Relaxed structures: P41212 Ti5Si4(001) on P42/mnm MgTa2O6(100)

2 cells of Ti5Si4(001) on 2 of MgTa2O6(100), with [1-10] along [001]; the film is strained by −0.4% and −2.9% in the plane and +0.9% along its normal. The learned potential PET-MAD placed the film on the substrate, for up to three pairs of terminations. DFT then relaxed up to 6 Å on each side of the interface, with the rest of the substrate held and the rest of the film rigid, and the same atoms of each slab alone.

The interface (16 Mg, 96 O, 32 Si, 32 Ta and 40 Ti atoms), relaxed in r2SCAN+rVV10:
216
Lattice="0 9.1756 0 -9.4115 0 0 0 0 44.8" pbc="T T F"
O -6.583 2.908 6.731
O -1.877 2.908 6.731
O -6.588 6.266 6.727
O -1.882 6.266 6.727
O -6.279 0 6.864
O -1.573 0 6.864
Mg -7.057 4.588 7.706
Mg -2.352 4.588 7.706
Ta -6.952 1.528 7.835
Ta -2.246 1.528 7.835
Ta -6.952 7.645 7.833
Ta -2.247 7.645 7.833
O -8.205 9.173 8.451
O -3.499 9.173 8.451
O -8.175 2.949 8.69
O -3.469 2.949 8.69
O -8.171 6.227 8.695
O -3.465 6.227 8.695
O -5.72 1.589 9.245
O -1.014 1.589 9.245
O -5.719 7.586 9.242
O -1.013 7.586 9.242
O -5.669 4.588 9.277
O -0.963 4.588 9.277
Mg -9.374 -0.001 10.121
Mg -4.668 -0.001 10.121
Ta -9.398 3.071 10.153
Ta -4.692 3.071 10.153
Ta -9.397 6.106 10.154
Ta -4.691 6.106 10.154
O -8.511 4.588 11.042
O -3.806 4.588 11.042
O -8.469 1.605 11.086
O -3.764 1.605 11.086
O -8.471 7.571 11.087
O -3.765 7.571 11.087
O -6.168 0 11.609
O -1.462 0 11.609
O -6.128 2.977 11.561
O -1.422 2.977 11.561
O -6.129 6.199 11.561
O -1.423 6.199 11.561
Ta -7.059 1.539 12.506
Ta -2.353 1.539 12.506
Mg -7.059 4.588 12.506
Mg -2.353 4.588 12.506
Ta -7.059 7.637 12.506
Ta -2.353 7.637 12.506
O -7.955 0 13.403
O -3.25 0 13.403
O -8.009 2.984 13.456
O -3.303 2.984 13.456
O -8.009 6.192 13.456
O -3.303 6.192 13.456
O -5.656 1.604 13.909
O -0.95 1.604 13.909
O -5.656 7.571 13.909
O -0.95 7.571 13.909
O -5.603 4.588 13.962
O -0.897 4.588 13.962
Mg -4.706 0 14.859
Mg 0 0 14.859
Ta -4.706 3.049 14.859
Ta 0 3.049 14.859
Ta -4.706 6.127 14.859
Ta 0 6.127 14.859
O -8.461 1.604 15.809
O -3.756 1.604 15.809
O -8.515 4.588 15.756
O -3.809 4.588 15.756
O -8.461 7.571 15.809
O -3.756 7.571 15.809
O -6.162 0 16.315
O -1.456 0 16.315
O -6.108 2.984 16.262
O -1.403 2.984 16.262
O -6.108 6.192 16.262
O -1.403 6.192 16.262
Ta -7.059 1.539 17.212
Ta -2.353 1.539 17.212
Mg -7.059 4.588 17.212
Mg -2.353 4.588 17.212
Ta -7.059 7.637 17.212
Ta -2.353 7.637 17.212
O -7.955 0 18.108
O -3.25 0 18.108
O -8.009 2.984 18.162
O -3.303 2.984 18.162
O -8.009 6.192 18.162
O -3.303 6.192 18.162
O -5.656 1.604 18.614
O -0.95 1.604 18.614
O -5.656 7.571 18.614
O -0.95 7.571 18.614
O -5.603 4.588 18.668
O -0.897 4.588 18.668
Mg -4.706 0 19.565
Mg 0 0 19.565
Ta -4.706 3.049 19.565
Ta 0 3.049 19.565
Ta -4.706 6.127 19.565
Ta 0 6.127 19.565
O -3.808 4.585 20.445
O -8.487 1.592 20.514
O -3.727 1.619 20.493
O -8.521 4.581 20.474
O -8.445 7.532 20.538
O -3.772 7.577 20.495
O -6.115 2.963 21.011
O -1.371 2.983 20.989
O -6.099 6.19 20.99
O -1.415 6.197 20.97
O -1.42 9.133 21.018
O -6.162 0.035 21.061
Ta -2.252 1.435 21.832
Mg -7.051 4.601 21.925
Mg -2.336 4.577 21.871
Ta -6.964 7.704 21.899
Ta -7.191 1.608 21.998
Ta -2.46 7.529 21.985
O -3.298 0.001 22.725
O -3.308 3.007 22.758
O -3.363 6.136 22.851
O -8 6.19 22.909
O -7.998 9.171 22.852
O -8.099 2.984 22.952
O -1.062 1.548 23.397
O -5.784 1.609 23.391
O -5.724 7.56 23.384
O -1.031 7.556 23.365
O -5.72 4.601 23.465
O -1.048 4.636 23.454
Ta -4.644 3.086 24.007
Mg -4.706 0.011 24.134
Ta -9.365 6.098 24.141
Mg -0.066 9.151 24.263
Ta -0.186 3.044 24.424
Ta -4.736 6.143 24.512
O -3.7 7.678 25.094
O -4.073 1.643 25.168
O -3.969 4.432 25.282
O -8.721 4.674 25.408
O -9.093 7.521 25.525
O -8.907 1.479 25.621
Si -1.894 3.074 26.36
Si -6.194 6.404 26.478
Ti -8.743 3.164 26.935
Ti -4.032 1.551 27.04
Ti -8.705 6.196 26.959
Ti -4.025 7.788 26.97
Ti -8.825 0.274 27.401
Ti -4.089 4.76 27.395
Si -5.989 0.1 27.694
Si -1.289 4.773 27.831
Si -2.111 0.121 27.935
Si -6.758 4.675 28.038
Ti -6.472 2.359 28.605
Ti -1.782 7.011 28.636
Ti -1.774 2.414 28.727
Ti -6.487 7.039 28.793
Si -8.832 7.499 29.219
Si -8.796 2.024 29.293
Si -4.108 2.917 29.267
Si -4.095 6.601 29.321
Ti -8.768 4.744 29.745
Ti -4.078 0.136 29.754
Ti -7.161 0.153 30.122
Ti -2.458 4.744 30.151
Ti -0.821 0.161 30.556
Ti -5.529 4.743 30.56
Si -5.522 1.989 30.934
Si -0.814 6.586 30.933
Si -0.803 2.88 31.079
Si -5.5 7.465 31.112
Ti -7.84 2.465 31.646
Ti -3.161 2.504 31.633
Ti -7.866 7.093 31.605
Ti -3.128 7.052 31.667
Si -2.735 0.178 32.287
Si -7.441 4.765 32.287
Si -8.368 0.169 32.438
Si -3.663 4.756 32.438
Ti -5.535 0.181 32.818
Ti -0.829 4.769 32.818
Ti -5.539 3.176 33.199
Ti -0.833 7.764 33.199
Ti -0.838 1.591 33.595
Ti -5.544 6.179 33.595
Si -3.627 1.601 33.961
Si -8.333 6.189 33.961
Si -7.466 1.593 34.114
Si -2.76 6.18 34.114
Ti -7.832 3.895 34.734
Ti -3.127 8.483 34.734
Ti -3.16 3.845 34.789
Ti -7.866 8.433 34.789
Si -0.801 3.462 35.365
Si -5.507 8.05 35.365
Si -5.517 4.367 35.496
Si -0.811 8.955 35.496
Ti -5.49 1.605 35.725
Ti -0.784 6.193 35.725
Ti -2.424 1.617 36.285
Ti -7.13 6.205 36.285
Ti -8.73 1.631 36.592
Ti -4.024 6.218 36.592
Si -8.831 4.395 37.126
Si -4.125 8.983 37.126
Si -4.139 3.386 37.205
Si -8.845 7.974 37.205
Ti -1.779 3.835 37.725
Ti -6.484 8.423 37.725
Ti -6.501 4.002 37.797
Ti -1.796 8.589 37.797
Si -6.601 1.623 38.102
Si -1.895 6.211 38.102

The strained slab of P41212 Ti5Si4(001) alone (32 Si and 40 Ti atoms), relaxed in r2SCAN+rVV10:
72
Lattice="0 9.1756 0 -9.4115 0 0 0 0 25.6" pbc="T T F"
Si -1.52 1.542 6.9
Si -6.225 6.13 6.9
Ti -4.053 1.58 7.612
Ti -8.758 6.167 7.612
Ti -8.863 3.17 7.658
Ti -4.157 7.758 7.658
Si -6.051 0.131 8.287
Si -1.346 4.718 8.287
Ti -8.977 0.267 8.351
Ti -4.272 4.855 8.351
Si -2.217 0.072 8.599
Si -6.923 4.66 8.599
Ti -6.535 2.365 9.236
Ti -1.829 6.953 9.236
Ti -1.805 2.451 9.315
Ti -6.511 7.039 9.315
Si -4.161 2.84 9.858
Si -8.867 7.427 9.858
Si -8.846 2.092 9.996
Si -4.14 6.68 9.996
Ti -4.142 0.166 10.357
Ti -8.848 4.754 10.357
Ti -7.243 0.15 10.736
Ti -2.537 4.738 10.736
Ti -0.874 0.152 11.168
Ti -5.579 4.74 11.168
Si -5.601 1.985 11.561
Si -0.895 6.572 11.561
Si -0.879 2.888 11.721
Si -5.585 7.476 11.721
Ti -3.231 2.497 12.25
Ti -7.937 7.085 12.25
Ti -7.906 2.474 12.314
Ti -3.201 7.062 12.314
Si -2.793 0.178 12.913
Si -7.499 4.766 12.913
Si -8.427 0.169 13.065
Si -3.721 4.757 13.065
Ti -5.593 0.181 13.444
Ti -0.887 4.769 13.444
Ti -5.597 3.177 13.825
Ti -0.891 7.764 13.825
Ti -0.896 1.591 14.221
Ti -5.602 6.179 14.221
Si -3.685 1.602 14.587
Si -8.391 6.189 14.587
Si -7.524 1.593 14.74
Si -2.818 6.181 14.74
Ti -3.219 3.845 15.415
Ti -7.891 3.895 15.361
Ti -7.924 8.433 15.415
Ti -3.185 8.483 15.361
Si -0.86 3.462 15.992
Si -5.565 8.05 15.992
Si -5.575 4.367 16.123
Si -0.87 8.955 16.123
Ti -5.548 1.606 16.352
Ti -0.842 6.193 16.352
Ti -2.482 1.617 16.911
Ti -7.188 6.205 16.911
Ti -8.788 1.631 17.218
Ti -4.083 6.219 17.218
Si -4.197 3.387 17.832
Si -8.889 4.396 17.752
Si -8.903 7.975 17.832
Si -4.183 8.983 17.752
Ti -1.837 3.836 18.351
Ti -6.56 4.002 18.423
Ti -6.543 8.423 18.351
Ti -1.854 8.59 18.423
Si -6.659 1.623 18.728
Si -1.953 6.211 18.728

The interface (16 Mg, 96 O, 32 Si, 32 Ta and 40 Ti atoms), relaxed in r2SCAN+rVV10:
216
Lattice="0 9.1756 0 -9.4115 0 0 0 0 44.8" pbc="T T F"
O -6.583 2.908 7.045
O -1.877 2.908 7.045
O -6.588 6.266 7.041
O -1.882 6.266 7.041
O -6.279 0 7.178
O -1.573 0 7.178
Mg -7.057 4.588 8.02
Mg -2.352 4.588 8.02
Ta -6.952 1.528 8.15
Ta -2.246 1.528 8.15
Ta -6.952 7.645 8.148
Ta -2.247 7.645 8.148
O -8.205 9.173 8.765
O -3.499 9.173 8.765
O -8.175 2.949 9.004
O -3.469 2.949 9.004
O -8.171 6.227 9.009
O -3.465 6.227 9.009
O -5.72 1.589 9.559
O -1.014 1.589 9.559
O -5.669 4.588 9.591
O -0.963 4.588 9.591
O -5.719 7.586 9.556
O -1.013 7.586 9.556
Mg -9.374 -0.001 10.435
Mg -4.668 -0.001 10.435
Ta -9.398 3.071 10.467
Ta -4.692 3.071 10.467
Ta -9.397 6.106 10.468
Ta -4.691 6.106 10.468
O -8.469 1.605 11.4
O -3.764 1.605 11.4
O -8.511 4.588 11.356
O -3.806 4.588 11.356
O -8.471 7.571 11.401
O -3.765 7.571 11.401
O -6.168 0 11.923
O -1.462 0 11.923
O -6.128 2.977 11.875
O -1.422 2.977 11.875
O -6.129 6.199 11.875
O -1.423 6.199 11.875
Ta -7.059 1.539 12.82
Ta -2.353 1.539 12.82
Mg -7.059 4.588 12.82
Mg -2.353 4.588 12.82
Ta -7.059 7.637 12.82
Ta -2.353 7.637 12.82
O -7.955 0 13.717
O -3.25 0 13.717
O -8.009 2.984 13.77
O -3.303 2.984 13.77
O -8.009 6.192 13.77
O -3.303 6.192 13.77
O -5.656 1.604 14.223
O -0.95 1.604 14.223
O -5.656 7.571 14.223
O -0.95 7.571 14.223
O -5.603 4.588 14.276
O -0.897 4.588 14.276
Mg -4.706 0 15.173
Mg 0 0 15.173
Ta -4.706 3.049 15.173
Ta 0 3.049 15.173
Ta -4.706 6.127 15.173
Ta 0 6.127 15.173
O -8.461 1.604 16.123
O -3.756 1.604 16.123
O -8.515 4.588 16.07
O -3.809 4.588 16.07
O -8.461 7.571 16.123
O -3.756 7.571 16.123
O -6.162 0 16.629
O -1.456 0 16.629
O -6.108 2.984 16.576
O -1.403 2.984 16.576
O -6.108 6.192 16.576
O -1.403 6.192 16.576
Ta -7.059 1.539 17.526
Ta -2.353 1.539 17.526
Mg -7.059 4.588 17.526
Mg -2.353 4.588 17.526
Ta -7.059 7.637 17.526
Ta -2.353 7.637 17.526
O -7.955 0 18.423
O -3.25 0 18.423
O -8.009 2.984 18.476
O -3.303 2.984 18.476
O -8.009 6.192 18.476
O -3.303 6.192 18.476
O -5.656 1.604 18.929
O -0.95 1.604 18.929
O -5.656 7.571 18.929
O -0.95 7.571 18.929
O -5.603 4.588 18.982
O -0.897 4.588 18.982
Mg -4.706 0 19.879
Mg 0 0 19.879
Ta -4.706 3.049 19.879
Ta 0 3.049 19.879
Ta -4.706 6.127 19.879
Ta 0 6.127 19.879
O -8.438 1.597 20.785
O -3.723 1.597 20.78
O -8.513 4.594 20.765
O -3.788 4.596 20.753
O -8.434 7.592 20.759
O -3.721 7.569 20.83
O -6.093 2.981 21.312
O -1.368 2.975 21.293
O -6.082 6.207 21.319
O -6.117 0.009 21.416
O -1.348 6.237 21.36
O -1.383 9.13 21.431
Ta -7.077 1.545 22.223
Ta -2.318 1.514 22.215
Mg -2.328 4.587 22.233
Ta -7.131 7.617 22.226
Mg -7.142 4.577 22.271
Ta -2.384 7.621 22.277
O -3.372 2.965 23.013
O -3.315 0.008 23.125
O -8.116 2.9 23.138
O -3.401 6.202 23.134
O -8.123 6.263 23.114
O -8.045 9.173 23.069
O -1.117 1.657 23.739
O -5.68 4.565 23.679
O -5.816 1.654 23.82
O -0.991 4.623 23.752
O -5.824 7.578 23.796
O -1.249 7.555 24.014
Mg -0.105 0.025 24.405
Ta -4.545 3.027 24.526
Ta -4.817 6.074 24.46
Mg -4.755 0.04 24.602
Ta -0.032 3.139 24.65
Ta -9.305 5.976 24.788
O -7.945 4.514 25.107
O -3.426 4.571 25.096
O -8.509 1.498 25.543
O -3.993 7.528 25.556
O -8.51 7.657 25.592
O -3.929 1.724 25.661
Ti -2.135 7.508 25.907
Ti -7.209 2.947 26.117
Ti -2.202 4.702 26.615
Ti -7.69 9.156 26.636
Si -5.477 4.686 26.873
Si -9.037 4.628 27.076
Si -1.035 0.058 27.173
Si -5.236 0.033 27.488
Ti -4.672 6.911 27.519
Ti -9.3 6.988 27.537
Ti -0.02 2.297 27.558
Ti -4.771 2.361 27.556
Si -2.414 2.751 28.302
Si -2.364 6.543 28.334
Si -7.039 7.42 28.415
Si -7.106 1.852 28.451
Ti -7.186 4.595 28.848
Ti -2.729 0.041 28.956
Ti -4.033 4.633 29.092
Ti -8.793 0.039 29.219
Ti -1.014 4.632 29.592
Ti -5.776 0.063 29.892
Si -1.005 1.886 29.99
Si -5.653 6.442 30.003
Si -5.685 2.795 30.114
Si -0.972 7.346 30.118
Ti -8.089 2.347 30.736
Ti -3.353 2.392 30.701
Ti -3.354 6.94 30.709
Ti -8.03 6.968 30.706
Si -3.762 0.053 31.4
Si -8.506 4.646 31.351
Si -2.882 4.651 31.479
Si -7.648 0.053 31.556
Ti -0.993 0.062 31.894
Ti -5.699 4.65 31.894
Ti -0.988 3.05 32.286
Ti -5.694 7.637 32.286
Ti -5.694 1.476 32.674
Ti -0.988 6.064 32.674
Si -2.888 1.475 33.044
Si -7.593 6.063 33.044
Si -8.496 1.464 33.21
Si -3.79 6.052 33.21
Ti -3.376 3.726 33.833
Ti -8.11 3.76 33.787
Ti -8.082 8.314 33.833
Ti -3.404 8.348 33.787
Si -5.723 3.341 34.426
Si -1.017 7.929 34.426
Si -1.002 4.257 34.553
Si -5.708 8.845 34.553
Ti -1.053 1.489 34.883
Ti -5.759 6.076 34.883
Ti -4.069 1.489 35.338
Ti -8.775 6.077 35.338
Ti -7.144 1.494 35.866
Ti -2.438 6.082 35.866
Si -7.175 4.152 36.126
Si -2.469 8.739 36.126
Si -2.461 3.408 36.189
Si -7.167 7.996 36.189
Ti -4.811 3.745 36.828
Ti -0.105 8.333 36.828
Ti -0.083 3.825 36.896
Ti -4.789 8.413 36.896
Si -9.289 1.482 37.422
Si -4.584 6.07 37.422
Ti -2.439 1.469 37.7
Ti -7.145 6.057 37.7
Si -5.031 1.503 37.811
Si -0.325 6.091 37.811

The strained slab of P41212 Ti5Si4(001) alone (32 Si and 40 Ti atoms), relaxed in r2SCAN+rVV10:
72
Lattice="0 9.1756 0 -9.4115 0 0 0 0 25.6" pbc="T T F"
Ti -7.117 3.127 7.016
Ti -2.412 7.715 7.016
Si -5.048 4.542 7.436
Si -0.342 9.13 7.436
Ti -7.095 0.125 7.608
Ti -2.389 4.713 7.608
Si -9.175 4.576 7.714
Si -4.47 9.164 7.714
Ti -0.016 2.224 8.388
Ti -4.722 6.812 8.388
Ti -4.752 2.276 8.5
Ti -0.046 6.863 8.5
Si -2.394 2.728 9.109
Si -7.1 7.316 9.109
Si -7.127 1.964 9.229
Si -2.421 6.552 9.229
Ti -2.39 0.018 9.421
Ti -7.096 4.605 9.421
Ti -8.735 0.018 9.959
Ti -4.029 4.605 9.959
Ti -5.713 0.035 10.41
Ti -1.008 4.622 10.41
Si -0.957 1.851 10.754
Si -5.662 6.439 10.754
Si -5.681 2.757 10.917
Si -0.975 7.345 10.917
Ti -8.069 2.343 11.541
Ti -3.326 2.361 11.46
Ti -8.031 6.949 11.46
Ti -3.363 6.931 11.541
Si -3.777 0.049 12.123
Si -8.483 4.637 12.123
Si -7.565 0.038 12.267
Si -2.859 4.626 12.267
Ti -0.963 0.045 12.654
Ti -5.669 4.633 12.654
Ti -0.959 3.032 13.046
Ti -5.664 7.62 13.046
Ti -5.664 1.458 13.434
Ti -0.958 6.046 13.434
Si -2.858 1.458 13.804
Si -7.564 6.046 13.804
Si -8.466 1.447 13.97
Si -3.761 6.034 13.97
Ti -8.08 3.743 14.547
Ti -3.374 8.331 14.547
Ti -3.346 3.709 14.592
Ti -8.052 8.297 14.592
Si -5.693 3.324 15.186
Si -0.987 7.911 15.186
Si -0.972 4.24 15.313
Si -5.678 8.828 15.313
Ti -1.023 1.471 15.643
Ti -5.729 6.059 15.643
Ti -4.04 1.472 16.098
Ti -8.745 6.06 16.098
Ti -7.114 1.476 16.626
Ti -2.409 6.064 16.626
Si -2.431 3.391 16.949
Si -7.145 4.134 16.886
Si -7.137 7.979 16.949
Si -2.439 8.722 16.886
Ti -4.781 3.728 17.588
Ti -0.075 8.316 17.588
Ti -0.053 3.808 17.656
Ti -4.759 8.396 17.656
Si -9.26 1.465 18.182
Si -4.554 6.052 18.182
Ti -2.409 1.452 18.46
Ti -7.115 6.04 18.46
Si -5.001 1.486 18.571
Si -0.295 6.074 18.571

The interface (16 Mg, 96 O, 32 Si, 32 Ta and 40 Ti atoms), relaxed in r2SCAN+rVV10:
216
Lattice="0 9.1756 0 -9.4115 0 0 0 0 44.8" pbc="T T F"
O -6.583 2.908 6.863
O -1.877 2.908 6.863
O -6.588 6.266 6.86
O -1.882 6.266 6.86
O -6.279 0 6.997
O -1.573 0 6.997
Mg -7.057 4.588 7.838
Mg -2.352 4.588 7.838
Ta -6.952 1.528 7.968
Ta -2.246 1.528 7.968
Ta -6.952 7.645 7.966
Ta -2.247 7.645 7.966
O -8.205 9.173 8.584
O -3.499 9.173 8.584
O -8.175 2.949 8.823
O -3.469 2.949 8.823
O -8.171 6.227 8.827
O -3.465 6.227 8.827
O -5.72 1.589 9.377
O -1.014 1.589 9.377
O -5.669 4.588 9.409
O -0.963 4.588 9.409
O -5.719 7.586 9.375
O -1.013 7.586 9.375
Mg -9.374 -0.001 10.254
Mg -4.668 -0.001 10.254
Ta -9.398 3.071 10.285
Ta -4.692 3.071 10.285
Ta -9.397 6.106 10.286
Ta -4.691 6.106 10.286
O -8.469 1.605 11.218
O -3.764 1.605 11.218
O -8.511 4.588 11.174
O -3.806 4.588 11.174
O -8.471 7.571 11.22
O -3.765 7.571 11.22
O -6.168 0 11.742
O -1.462 0 11.742
O -6.128 2.977 11.694
O -1.422 2.977 11.694
O -6.129 6.199 11.693
O -1.423 6.199 11.693
Ta -7.059 1.539 12.638
Ta -2.353 1.539 12.638
Mg -7.059 4.588 12.638
Mg -2.353 4.588 12.638
Ta -7.059 7.637 12.638
Ta -2.353 7.637 12.638
O -7.955 0 13.535
O -3.25 0 13.535
O -8.009 2.984 13.589
O -3.303 2.984 13.589
O -8.009 6.192 13.589
O -3.303 6.192 13.589
O -5.656 1.604 14.041
O -0.95 1.604 14.041
O -5.656 7.571 14.041
O -0.95 7.571 14.041
O -5.603 4.588 14.095
O -0.897 4.588 14.095
Mg -4.706 0 14.991
Mg 0 0 14.991
Ta -4.706 3.049 14.991
Ta 0 3.049 14.991
Ta -4.706 6.127 14.991
Ta 0 6.127 14.991
O -8.461 1.604 15.941
O -3.756 1.604 15.941
O -8.515 4.588 15.888
O -3.809 4.588 15.888
O -8.461 7.571 15.941
O -3.756 7.571 15.941
O -6.162 0 16.447
O -1.456 0 16.447
O -6.108 2.984 16.394
O -1.403 2.984 16.394
O -6.108 6.192 16.394
O -1.403 6.192 16.394
Ta -7.059 1.539 17.344
Ta -2.353 1.539 17.344
Mg -7.059 4.588 17.344
Mg -2.353 4.588 17.344
Ta -7.059 7.637 17.344
Ta -2.353 7.637 17.344
O -7.955 0 18.241
O -3.25 0 18.241
O -8.009 2.984 18.294
O -3.303 2.984 18.294
O -8.009 6.192 18.294
O -3.303 6.192 18.294
O -5.656 1.604 18.747
O -0.95 1.604 18.747
O -5.656 7.571 18.747
O -0.95 7.571 18.747
O -5.603 4.588 18.8
O -0.897 4.588 18.8
Mg -4.706 0 19.697
Mg 0 0 19.697
Ta -4.706 3.049 19.697
Ta 0 3.049 19.697
Ta -4.706 6.127 19.697
Ta 0 6.127 19.697
O -8.475 1.6 20.609
O -8.494 4.595 20.559
O -3.818 4.585 20.614
O -8.472 7.582 20.625
O -3.724 7.577 20.605
O -3.722 1.634 20.66
O -6.155 0.016 21.142
O -6.13 2.995 21.083
O -6.093 6.203 21.128
O -1.372 3.029 21.176
O -1.362 6.159 21.166
O -1.423 9.16 21.167
Ta -7.036 7.727 21.944
Ta -2.267 1.499 22.016
Mg -7.045 4.596 22.049
Ta -7.144 1.649 22.113
Ta -2.375 7.571 22.09
Mg -2.398 4.579 22.167
O -7.994 0.011 22.903
O -8.13 3.027 22.941
O -8.07 6.136 22.924
O -3.449 6.258 22.908
O -3.235 9.172 22.907
O -3.269 2.88 23.121
O -5.718 1.682 23.414
O -0.939 1.496 23.507
O -5.834 7.617 23.497
O -1.017 7.509 23.586
O -5.766 4.548 23.693
O -1.146 4.622 23.91
Mg -4.714 0.019 24.141
Ta -9.253 6.103 24.362
Mg -9.338 9.126 24.396
Ta -4.634 3.103 24.452
Ta -4.859 6.2 24.467
Ta -0.074 2.945 24.558
O -3.612 4.8 24.97
O -8.115 1.706 25.342
O -8.443 7.54 25.339
O -3.982 7.707 25.291
O -8.567 4.523 25.374
O -4.692 1.426 25.561
Ti -2.119 4.617 26.173
Ti -6.544 1.209 26.425
Si -1.547 2.159 26.558
Si -6.146 6.112 26.775
Si -1.561 7.149 27.037
Si -6.106 3.592 27.061
Ti -3.917 2.392 27.199
Ti -8.6 2.918 27.219
Ti -3.981 7.378 27.179
Ti -8.601 7.351 27.276
Si -8.36 0.452 28.108
Si -3.896 4.888 28.051
Si -0.006 5.11 28.196
Si -4.612 0.308 28.27
Ti -1.748 0.306 28.468
Ti -6.501 7.955 28.838
Ti -1.827 3.401 28.873
Ti -6.702 5.027 28.933
Ti -6.48 1.883 29.313
Ti -1.924 6.31 29.477
Si -9.335 1.895 29.668
Si -4.626 6.411 29.723
Si -3.659 1.789 29.805
Si -8.53 6.484 29.942
Ti -8.895 4.127 30.546
Ti -4.148 4.084 30.478
Ti -8.821 8.781 30.471
Ti -4.152 8.673 30.594
Si -6.538 3.669 31.134
Si -1.789 8.303 31.067
Si -6.514 9.161 31.214
Si -1.845 4.515 31.253
Ti -1.792 1.823 31.591
Ti -6.525 6.416 31.612
Ti -8.175 1.833 32.031
Ti -3.469 6.421 32.031
Ti -5.085 1.833 32.43
Ti -0.379 6.421 32.43
Si -5.09 4.561 32.805
Si -0.384 9.148 32.805
Si -0.395 3.708 32.975
Si -5.101 8.296 32.975
Ti -7.454 4.066 33.479
Ti -2.748 8.653 33.479
Ti -2.782 4.097 33.555
Ti -7.488 8.684 33.555
Si -3.177 1.805 34.163
Si -7.883 6.393 34.163
Si -6.942 1.822 34.308
Si -2.237 6.409 34.308
Ti -0.364 1.79 34.667
Ti -5.07 6.378 34.667
Ti -5.067 3.389 35.096
Ti -0.361 7.977 35.096
Ti -5.05 0.41 35.557
Ti -0.344 4.998 35.557
Si -2.326 0.367 35.818
Si -7.032 4.954 35.818
Si -7.877 0.392 35.922
Si -3.171 4.98 35.922
Ti -2.693 2.691 36.603
Ti -7.399 7.279 36.603
Ti -7.344 2.693 36.687
Ti -2.638 7.281 36.687
Si -0.316 2.98 37.242
Si -5.022 7.567 37.242
Ti -0.468 0.403 37.442
Ti -5.174 4.991 37.442
Si -4.994 2.362 37.558
Si -0.289 6.949 37.558
Ti -3.515 0.354 38.037
Ti -8.221 4.942 38.037

The strained slab of P41212 Ti5Si4(001) alone (32 Si and 40 Ti atoms), relaxed in r2SCAN+rVV10:
72
Lattice="0 9.1756 0 -9.4115 0 0 0 0 25.6" pbc="T T F"
Si -1.575 2.552 6.977
Si -6.281 7.14 6.977
Ti -6.254 0.536 7.122
Ti -1.548 5.124 7.122
Si -6.265 3.068 7.38
Si -1.559 7.656 7.38
Ti -8.678 2.875 7.847
Ti -3.972 7.463 7.847
Ti -3.869 2.84 7.909
Ti -8.575 7.427 7.909
Si -8.232 0.555 8.629
Si -3.526 5.143 8.629
Si -4.313 0.54 8.713
Si -9.019 5.128 8.713
Ti -1.589 0.574 8.947
Ti -6.295 5.162 8.947
Ti -1.586 3.572 9.457
Ti -6.292 8.16 9.457
Ti -6.28 1.913 9.924
Ti -1.574 6.501 9.924
Si -9.125 1.985 10.236
Si -4.42 6.573 10.236
Si -3.467 1.965 10.364
Si -8.173 6.553 10.364
Ti -3.885 4.253 11.006
Ti -8.591 8.841 11.006
Ti -8.626 4.234 11.072
Ti -3.92 8.822 11.072
Si -6.271 3.863 11.57
Si -1.565 8.451 11.57
Si -6.282 0.117 11.76
Si -1.576 4.705 11.76
Ti -1.57 1.986 12.117
Ti -6.276 6.574 12.117
Ti -7.93 1.987 12.539
Ti -3.224 6.574 12.539
Ti -4.84 1.987 12.938
Ti -0.135 6.574 12.938
Si -0.139 0.126 13.313
Si -4.845 4.714 13.313
Si -0.15 3.862 13.483
Si -4.856 8.45 13.483
Ti -7.209 4.219 13.987
Ti -2.503 8.807 13.987
Ti -2.537 4.25 14.063
Ti -7.243 8.838 14.063
Si -2.933 1.958 14.672
Si -7.638 6.546 14.672
Si -6.698 1.975 14.816
Si -1.992 6.563 14.816
Ti -0.12 1.943 15.175
Ti -4.825 6.531 15.175
Ti -4.822 3.542 15.605
Ti -0.116 8.13 15.605
Ti -4.805 0.563 16.066
Ti -0.099 5.151 16.066
Si -2.082 0.52 16.326
Si -6.787 5.108 16.326
Si -7.632 0.545 16.43
Si -2.926 5.133 16.43
Ti -2.449 2.845 17.112
Ti -7.154 7.432 17.112
Ti -7.099 2.846 17.195
Ti -2.393 7.434 17.195
Si -0.072 3.133 17.75
Si -4.777 7.721 17.75
Ti -0.223 0.556 17.95
Ti -4.929 5.144 17.95
Si -4.75 2.515 18.067
Si -0.044 7.103 18.067
Ti -3.27 0.508 18.545
Ti -7.976 5.096 18.545
